Relaxed structures: amorphous Al55Lu26Sr19 oxide

A learned potential made each cell by melting and quenching, and DFT then relaxed it at 0 K.

A cell of the glass, with its volume free (Al23Lu11O59Sr8), relaxed in r2SCAN+rVV10:
101
Lattice="11.2544 0 0 0 11.2544 0 0 0 11.2544" pbc="T T T"
O 7.185 2.861 0.045
O 0.025 0.848 0.279
O 5.418 1.099 0.331
O 1.025 6.315 0.312
O 9.873 3.538 0.646
Sr 10.098 5.832 1.227
O 4.419 9.032 1.162
O 9.599 9.964 1.2
Lu 5.741 7.21 1.308
Al 7.901 9.548 1.361
Sr 0.719 9.789 1.391
O 1.903 2.61 1.52
Sr 3.46 0.748 1.617
Lu 11.118 2.251 1.846
Al 1.863 6.339 1.832
O 7.556 7.983 2.004
Lu 6.319 2.713 2.107
O 3.383 5.486 2.12
O 2.006 7.98 2.357
O 6.064 5.282 2.509
O 7.751 10.806 2.537
Al 3.526 8.723 2.689
O 0.79 5.35 2.807
O 11.004 0.429 2.941
Al 9.527 10.762 2.937
O 4.292 2.798 3.017
Lu 2.281 3.771 3.258
O 3.023 10.299 3.269
Al 4.533 5.767 3.424
O 4.65 7.545 3.388
O 9.017 6.033 3.472
O 6.026 1.085 3.581
O 7.757 3.465 3.555
Al 7.49 5.208 3.644
O 10.212 9.197 3.6
O 0.419 2.87 4.044
Lu 8.436 8.02 4.293
Al 7.124 11.089 4.255
O 8.904 0.537 4.415
Al 4.774 1.948 4.52
O 6.932 9.401 4.574
O 3.811 5.062 4.841
Sr 11.04 5.745 4.915
Al 2.657 10.773 4.919
Lu 10.959 1.155 5.001
O 6.735 6.122 4.983
O 3.429 1.075 5.222
Al 11.119 9.138 5.153
O 0.89 10.643 5.279
Lu 7.827 2.325 5.434
O 5.721 2.958 5.571
O 1.013 7.935 5.703
Sr 5.387 8.216 5.808
O 6.777 0.523 5.99
O 9.668 8.578 6.01
O 3.441 9.676 6.023
O 1.407 4.799 6.411
Al 3.01 5.426 6.403
Lu 5.94 4.791 6.499
Al 2.368 8.436 6.743
O 9.658 1.413 6.838
O 3.439 7.061 6.795
O 7.893 3.901 6.852
O 10.147 5.625 7.325
O 4.05 4.507 7.478
Sr 4.587 0.137 7.552
O 6.39 9.583 7.556
Lu 7.918 11.134 7.66
Al 0.439 4.892 7.881
Al 8.638 5.064 7.876
O 7.194 6.201 8.126
O 1.764 9.26 8.146
Sr 10.713 8.051 8.208
Al 10.534 1.777 8.34
O 0.11 3.299 8.532
O 0.433 0.504 8.81
O 1.021 6.24 8.802
O 8.786 9.608 8.899
Al 4.03 3.932 9.096
O 6.516 0.83 9.21
Lu 6.948 8.522 9.229
O 4.124 2.186 9.397
Al 1.262 10.29 9.439
O 9.234 1.691 9.573
O 5.75 4.084 9.56
O 8.524 4.601 9.628
Al 6.899 5.382 9.724
O 5.019 9.761 9.826
O 2.786 4.58 10.066
Al 5.833 2.271 10.153
Al 2.101 6.213 10.172
Sr 1.651 2.346 10.301
O 0.001 9.407 10.261
O 3.342 7.428 10.434
Lu 9.801 10.904 10.518
Al 8.806 3.089 10.608
Al 5.985 11.019 10.578
O 6.665 6.765 10.711
O 2.507 10.435 10.741
Al 3.682 9.081 10.753
O 7.279 9.956 11.056

A cell of the glass, with its volume free (Al23Lu11O59Sr8), relaxed in r2SCAN+rVV10:
101
Lattice="11.1155 0 0 0 11.1155 0 0 0 11.1155" pbc="T T T"
O 8.756 5.149 0.001
O 6.104 1.246 0.248
Al 0.383 3.071 0.227
Al 5.307 5.661 0.247
O 4.962 7.381 0.191
Al 2.328 5.661 0.847
O 3.924 4.942 0.897
O 1.421 4.186 1.069
O 7.649 7.859 1.064
O 8.203 10.775 1.09
Al 8.124 6.195 1.167
O 10.607 7.562 1.189
O 10.09 2.977 1.323
O 2.828 9.595 1.318
O 5.92 9.606 1.287
O 3.637 1.184 1.447
O 6.616 5.171 1.449
Sr 10.317 0.514 1.746
Al 7.607 9.395 2.119
Lu 5.677 0.524 2.286
Al 2.705 11.006 2.274
O 2.32 6.475 2.379
Sr 3.257 3.299 2.493
Sr 4.206 8.111 2.463
Al 9.741 4.164 2.575
O 9.095 5.891 2.599
Al 10.052 7.455 2.803
Al 6.695 4.196 2.954
O 1.217 0.34 3.06
O 5.742 2.668 3.138
O 9.083 8.896 3.174
O 8.298 3.437 3.409
Al 1.222 5.766 3.471
O 0.071 4.397 3.568
O 6.832 10.099 3.695
O 3.94 10.908 3.663
O 0.118 7.028 4.035
O 9.49 1.001 4.115
O 5.949 5.06 4.284
O 2.626 2.3 4.662
O 2.27 5.228 4.809
Lu 8.791 10.277 4.849
O 4.108 7.968 4.925
Lu 0.608 0.937 4.994
Al 3.626 0.869 5.044
Al 8.972 2.574 5.006
Lu 6.019 3.057 5.363
Sr 1.691 8.188 5.475
O 5.211 1.099 5.72
Al 2.583 3.725 5.704
O 8.848 4.393 5.722
Lu 10.987 4.766 5.745
Lu 5.489 9.452 5.654
O 10.581 2.565 5.782
Lu 4.811 6.133 5.807
O 10.865 10.188 5.79
O 2.445 0.18 6.141
O 7.736 1.991 6.201
O 4.23 3.882 6.215
O 7.445 10.093 6.537
O 0.423 6.527 6.939
O 6.041 7.64 6.933
O 1.421 3.791 6.957
Al 8.132 5.12 7.117
O 6.389 5.018 7.234
O 8.705 6.765 7.295
Al 0.118 9.951 7.52
O 4.676 10.255 7.49
Lu 6.562 0.699 7.629
O 1.768 9.231 7.676
Al 2.96 10.565 7.662
Al 10.283 7.239 7.861
O 4.062 6.112 8.007
O 9.92 8.928 8.029
Lu 7.701 8.606 8.076
Sr 10.056 2.232 8.176
O 0.241 0.308 8.403
Lu 4.503 3.874 8.385
O 8.828 4.365 8.537
Al 5.804 6.362 8.451
O 5.443 2.06 8.794
Sr 1.724 5.307 8.768
O 8.079 1.062 9.35
O 2.786 0.02 9.383
O 10.56 6.711 9.542
O 6.805 7.323 9.54
O 3.075 3.246 9.726
O 5.727 4.989 9.803
Al 9.803 5.109 9.799
O 6.789 9.822 9.817
Al 1.034 0.004 9.939
O 11.042 3.882 9.851
Sr 3.19 8.757 10.223
Lu 4.002 1.509 10.414
Sr 7.347 3.225 10.384
O 0.681 9.451 10.398
Al 7.357 0.131 10.704
O 1.825 6.821 10.741
Al 0.293 7.79 10.834
O 0.733 1.341 11.034
Al 6.395 8.441 10.977

A cell of the glass, with its volume free (Al23Lu11O59Sr8), relaxed in r2SCAN+rVV10:
101
Lattice="11.1728 0 0 0 11.1728 0 0 0 11.1728" pbc="T T T"
O 3.783 1.346 0.1
Sr 2.875 3.588 0.135
Al 8.718 2.414 0.152
O 1.153 10.476 0.243
Al 2.516 7.092 0.423
O 10.237 3.177 0.527
Sr 9.269 7.068 0.467
Sr 5.647 8.769 0.526
O 8.3 9.366 0.535
Lu 0.246 1.252 0.664
Lu 5.595 1.384 1.225
O 3.024 8.639 1.194
Lu 6.012 5.49 1.271
O 7.62 2.035 1.425
O 4.84 3.58 1.634
O 2.035 6.074 1.747
Al 1.913 9.959 1.746
O 1.508 2.501 1.911
Lu 8.448 11.019 1.903
O 8.044 5.244 1.989
O 6.206 10.604 2.165
O 10.627 0.062 2.396
O 5.113 7.002 2.425
O 2.849 0.07 2.65
O 10.259 7.047 2.784
Lu 2.972 7.523 3.137
O 1.223 9.026 3.084
Al 2.138 1.605 3.254
Sr 0.918 4.608 3.281
Al 9.018 5.903 3.289
O 5.528 1.696 3.411
Al 4.7 3.22 3.36
Sr 7.892 3.122 3.722
Lu 4.702 10.848 3.729
Al 0.139 7.901 3.929
O 8.798 0.798 4.023
Al 10.566 0.456 4.103
O 3.092 2.926 4.103
O 5.733 4.339 4.175
O 9.806 4.616 4.17
O 7.835 6.715 4.269
O 4.21 8.887 4.328
O 0.904 1.232 4.42
Lu 5.711 7.415 4.411
O 1.47 6.844 4.519
O 3.898 0.644 5.433
O 10.618 8.443 5.42
O 4.327 6.197 5.52
Al 8.598 0.734 5.796
Al 5.367 4.793 5.811
O 1.744 4.505 5.853
O 10.25 11.145 5.921
Al 2.775 3.098 5.95
Al 7.845 6.62 5.986
Sr 1.909 10.754 6.052
O 7.183 10.923 6.127
O 8.668 2.424 6.244
O 6.813 8.036 6.185
Lu 2.378 6.494 6.449
Sr 10.496 4.497 6.45
O 4.478 3.469 6.648
O 6.835 5.302 6.565
Lu 5.398 0.889 6.811
O 1.967 2.032 7.037
Al 10.433 7.833 7.031
O 9.128 6.652 7.109
Al 6.809 9.469 7.112
O 5.165 10.019 7.448
O 0.48 6.676 7.536
O 2.456 8.727 7.511
Al 10.306 10.803 7.671
O 6.726 2.368 7.954
Al 8.538 2.33 8.072
O 8.897 0.524 8.206
O 10.492 2.84 8.196
Al 4.034 8.957 8.242
O 10.532 9.151 8.219
Al 5.214 3.136 8.346
O 0.642 0.197 8.383
Al 0.886 1.957 8.361
O 4.36 1.589 8.614
O 4.73 7.401 8.627
O 7.543 9.019 8.609
O 2.524 5.514 8.677
Sr 7.085 6.544 8.77
Al 0.957 6.188 9.148
O 5.153 4.561 9.293
Al 4.084 5.946 9.349
Lu 1.372 9.562 9.473
O 3.548 10.027 9.604
O 8.615 3.15 9.725
Al 4.357 0.418 9.932
Al 10.535 3.57 9.941
O 10.842 5.284 9.856
Lu 7.991 10.553 9.949
O 0.978 2.534 10.033
O 1.363 7.496 10.297
O 6.036 0.052 10.489
O 3.927 6.21 11.054
O 6.928 6.764 11.064
O 9.306 0.727 11.15

A cell of the glass, with its volume free (Al23Lu11O59Sr8), relaxed in r2SCAN+rVV10:
101
Lattice="11.2193 0 0 0 11.2193 0 0 0 11.2193" pbc="T T T"
O 5.942 0.156 0.118
O 7.138 4.665 0.269
O 3.711 4.826 0.284
O 3.2 10.629 0.283
Al 1.665 0.324 0.52
Al 7.386 1.122 0.624
O 8.815 8.888 0.607
Al 10.456 4.74 0.749
O 8.86 0.384 1.059
O 9.383 6.136 1.073
O 1.656 7.471 1.054
O 1.751 1.956 1.151
O 0.479 10.471 1.245
Al 4.679 10.841 1.243
Al 7.696 5.569 1.628
Lu 4.234 2.792 1.695
Lu 2.172 5.39 1.674
O 6.772 7.045 1.85
O 6.659 1.982 1.937
O 0.2 4.245 2.156
O 5.694 9.829 2.273
O 4.183 0.798 2.448
Lu 0.687 8.773 2.538
Lu 7.744 8.903 2.505
Al 1.184 2.768 2.623
O 2.685 3.622 2.93
O 8.038 4.46 2.915
Al 6.964 3.156 3.243
Sr 4.552 7.857 3.231
O 5.317 3.679 3.346
O 9.806 9.473 3.323
O 2.978 6.144 3.489
Sr 9.489 0.659 3.642
Lu 5.898 0.463 3.739
O 0.331 1.947 3.863
O 2.259 8.899 3.913
Sr 9.962 5.153 4.044
O 11.02 7.364 4.038
O 7.382 1.955 4.444
O 7.341 10.187 4.379
O 8.271 7.41 4.604
Al 9.739 8.404 4.732
Lu 4.069 4.638 4.766
O 5.448 6.48 4.944
Lu 1.646 6.888 4.997
O 0.541 5.23 5.665
Al 6.907 7.046 5.68
O 5.109 11.114 5.657
O 2.521 3.253 5.869
Sr 2.588 10.164 5.933
Lu 0.366 2.34 5.967
O 9.699 3.735 6.03
Al 6.658 10.249 6.04
O 10.029 0.853 6.126
O 9.989 9.138 6.326
O 5.373 3.856 6.461
O 2.941 5.826 6.605
O 6.517 8.565 6.627
O 1.593 8.054 6.725
Sr 7.885 2.465 6.794
Sr 4.056 1.876 7.012
Al 10.641 4.879 6.958
Al 9.434 10.708 7.017
O 7.195 5.992 7.117
O 7.727 11.057 7.141
Al 2.168 4.35 7.211
O 1.472 0.895 7.29
O 3.883 8.867 7.51
Al 5.64 5.125 7.62
O 10.041 6.344 7.72
Al 2.989 7.255 7.712
O 0.542 3.848 7.814
Al 5.46 8.249 8.008
O 4.788 6.622 8.132
Lu 0.02 8.309 8.089
Al 8.456 5.894 8.378
Al 0.759 0.011 8.615
O 10.296 10.514 8.603
O 2.983 3.772 8.704
O 8.445 4.185 8.726
O 4.774 0.49 8.778
O 1.643 9.767 8.798
O 5.645 4.436 9.235
O 1.98 7.073 9.174
Lu 3.714 10.001 9.438
O 5.423 8.76 9.672
O 8.12 6.898 9.761
Al 5.588 1.315 10.044
Sr 0.887 3.097 10.029
Al 4.15 3.958 9.99
O 0.725 0.672 10.241
O 7.265 2.017 10.268
O 10.789 7.938 10.307
Al 8.048 3.665 10.355
O 4.426 2.398 10.75
Sr 5.733 6.566 10.7
Al 1.075 7.021 10.653
O 0.625 5.35 11.049
Al 9.215 7.423 10.998
Lu 10.097 10.439 11.046
O 9.678 3.48 11.095

A cell of the glass, with its volume free (Al23Lu11O59Sr8), relaxed in r2SCAN+rVV10:
101
Lattice="11.0886 0 0 0 11.0886 0 0 0 11.0886" pbc="T T T"
Al 9.64 8.665 0.139
O 1.286 1.478 0.219
O 4.865 3.586 0.555
O 0.011 4.159 0.603
O 3.172 8.347 0.713
O 7.994 8.549 0.83
O 5.563 0.83 0.857
Sr 1.164 6.546 1.164
Al 4.547 7.273 1.221
O 3.688 5.758 1.254
O 10.623 8.247 1.478
Sr 7.591 2.309 1.81
Al 1.662 1.146 1.862
O 1.249 10.553 1.985
Al 2.5 9.302 2.069
O 3.288 1.722 2.164
Lu 3.364 3.912 2.217
Al 4.635 0.582 2.302
Al 11.048 3.714 2.321
O 5.76 7.495 2.448
Al 7.527 7.847 2.41
Lu 10.124 10.046 2.606
O 3.926 10.132 2.602
O 1.385 4.721 2.742
O 9.386 3.784 2.779
O 8.658 0.454 2.857
O 0.627 2.122 2.892
O 8.183 6.382 3.128
O 1.871 8.124 3.174
O 6.551 4.087 3.496
Al 8.204 4.709 3.621
O 8.219 8.961 3.626
O 5.627 0.926 3.697
O 3.838 4.307 4.174
Lu 5.451 6.067 4.491
Lu 7.443 10.88 4.494
O 10.879 9.54 4.562
Al 0.919 2.079 4.665
Al 1.019 8.28 4.685
Lu 5.276 2.759 4.847
Lu 1.883 5.308 4.85
O 2.51 1.404 5.049
O 3.635 6.964 5.031
Sr 3.781 10.23 5.003
Lu 8.892 7.204 5.14
O 0.235 6.792 5.156
O 0.672 3.663 5.309
O 8.501 4.921 5.368
O 10.887 1.116 5.556
O 7.218 2.251 5.73
O 6.718 7.372 5.67
Al 10.429 10.606 5.896
O 2.074 8.829 6.038
O 5.891 10.079 5.982
O 5.705 4.595 6.222
O 8.713 10.473 6.206
Al 7.369 3.943 6.326
Al 3.079 7.356 6.691
Al 2.797 1.64 6.766
O 4.458 2.211 6.837
Al 6.068 8.535 6.832
O 2.524 5.665 6.973
Sr 10.306 2.868 7.145
O 9.172 7.312 7.194
O 11.053 9.908 7.389
O 4.555 7.871 7.514
O 2.778 11.076 7.468
Sr 6.532 0.791 7.624
Al 1.633 9.611 7.705
O 2.009 2.833 7.758
Lu 3.951 4.233 7.767
O 7.952 3.751 7.953
Sr 0.154 6.409 7.992
Lu 9.043 9.261 8.082
O 2.079 7.978 8.325
O 6.947 8.786 8.347
O 10.74 4.218 9.143
Sr 7.53 6.551 9.061
Al 3.289 0.158 9.199
O 10.932 1.178 9.195
O 5.584 4.708 9.24
O 8.254 11.052 9.187
Al 7.048 3.687 9.46
O 4.62 10.199 9.453
Lu 3.796 8.271 9.56
O 1.868 10.242 9.639
O 6.383 2.107 9.739
O 9.771 7.923 9.697
O 3.544 1.736 9.842
Lu 1.471 3.133 9.812
O 2.964 4.743 9.822
Al 9.416 0.857 10.053
Al 0.636 0.119 10.406
O 8.111 4.641 10.528
Al 9.717 3.912 10.586
O 5.145 6.916 10.645
Al 4.501 5.099 10.686
Sr 6.63 10.103 10.66
Al 4.993 2.054 10.789
O 9.11 2.273 10.956
O 10.168 10.511 11.061

A cell of the glass, with its volume free (Al23Lu11O59Sr8), relaxed in r2SCAN+rVV10:
101
Lattice="11.0691 0 0 0 11.0691 0 0 0 11.0691" pbc="T T T"
Al 3.672 5.252 0.115
O 10.557 1.007 0.314
Al 3.377 2.28 0.485
O 6.253 7.418 0.543
Lu 10.996 5.982 0.847
Sr 7.174 9.591 0.924
O 5.026 2.52 1.011
O 4.824 10.335 0.987
O 10.489 3.871 1.309
O 7.185 4.38 1.316
Al 0.022 9.222 1.266
O 1.451 10.293 1.332
Sr 3.264 8.539 1.533
Lu 7.625 6.368 1.732
Al 9.694 0.566 1.779
O 4.423 5.195 1.764
O 2.431 1.759 1.92
O 1.761 5.525 1.948
O 9.602 9.888 1.859
Al 5.612 3.902 1.953
O 8.086 1.102 2.141
O 0.573 7.844 2.161
Lu 1.186 3.511 2.425
Al 1.48 0.442 2.533
Sr 5.691 0.684 2.637
O 9.544 6.223 2.605
Al 3.188 5.59 2.949
O 10.974 1.143 3.045
Sr 8.691 3.391 3.041
O 5.937 3.201 3.487
Al 10.656 7.218 3.498
O 6.134 9.129 3.514
O 6.634 6.346 3.744
O 3.704 7.09 3.681
O 2.9 4.137 3.834
O 1.876 10.545 4
Al 5.411 7.643 4.145
O 11.048 3.479 4.158
O 10.177 8.717 4.381
O 4.431 0.984 4.671
O 0.16 6.234 4.819
Al 0.411 9.81 4.843
Al 11.064 1.827 4.887
Al 5.434 2.466 4.942
Sr 7.971 9.914 4.969
Al 2.877 0.406 5.186
O 1.817 1.847 5.239
O 8.781 4.567 5.156
Al 7.549 5.816 5.2
Al 2.587 3.466 5.389
O 10.66 0.145 5.528
Al 10.733 4.588 5.608
O 6.884 1.798 5.66
O 8.101 7.381 5.878
O 4.958 7.613 5.862
O 4.245 3.24 6.028
O 1.134 8.71 5.994
O 1.525 4.525 6.237
Lu 2.96 6.76 6.157
O 10.204 2.61 6.31
O 6.523 5.04 6.405
Lu 10.248 7.435 6.409
O 3.054 10.648 6.696
Lu 8.016 3.158 6.966
O 10.235 5.418 7.145
Al 5.129 4.342 7.216
Sr 5.223 0.716 7.293
O 6.949 9.83 7.286
Lu 6.472 7.726 7.391
Al 1.902 9.502 7.39
O 3.816 5.426 7.533
Lu 10.464 0.939 7.656
O 2.489 7.915 7.926
O 5.939 3.019 8.021
O 8.418 0.975 8.196
O 0.702 10.404 8.249
O 9.832 7.839 8.391
Sr 1.781 4.252 8.635
Al 7.499 10.647 8.769
O 7.254 6.394 8.932
Lu 9.294 5.755 9.018
O 0.595 2.004 9.088
O 8.705 3.63 9.132
O 5.081 7.828 9.091
Al 3.381 7.932 9.424
O 5.94 0.076 9.577
O 8.347 9.689 9.928
O 0.003 4.997 10.019
Al 9.625 8.512 9.958
O 3.129 9.596 9.97
Al 5.955 6.628 10.068
Lu 1.222 0.018 10.213
Sr 6.61 3.003 10.214
O 3.279 1.062 10.322
O 5.14 5.079 10.25
Lu 10.299 2.962 10.415
Al 4.414 10.759 10.429
O 0.061 9.099 10.614
O 2.973 6.812 10.727
O 2.685 3.791 11.026
O 9.243 7.082 11.023
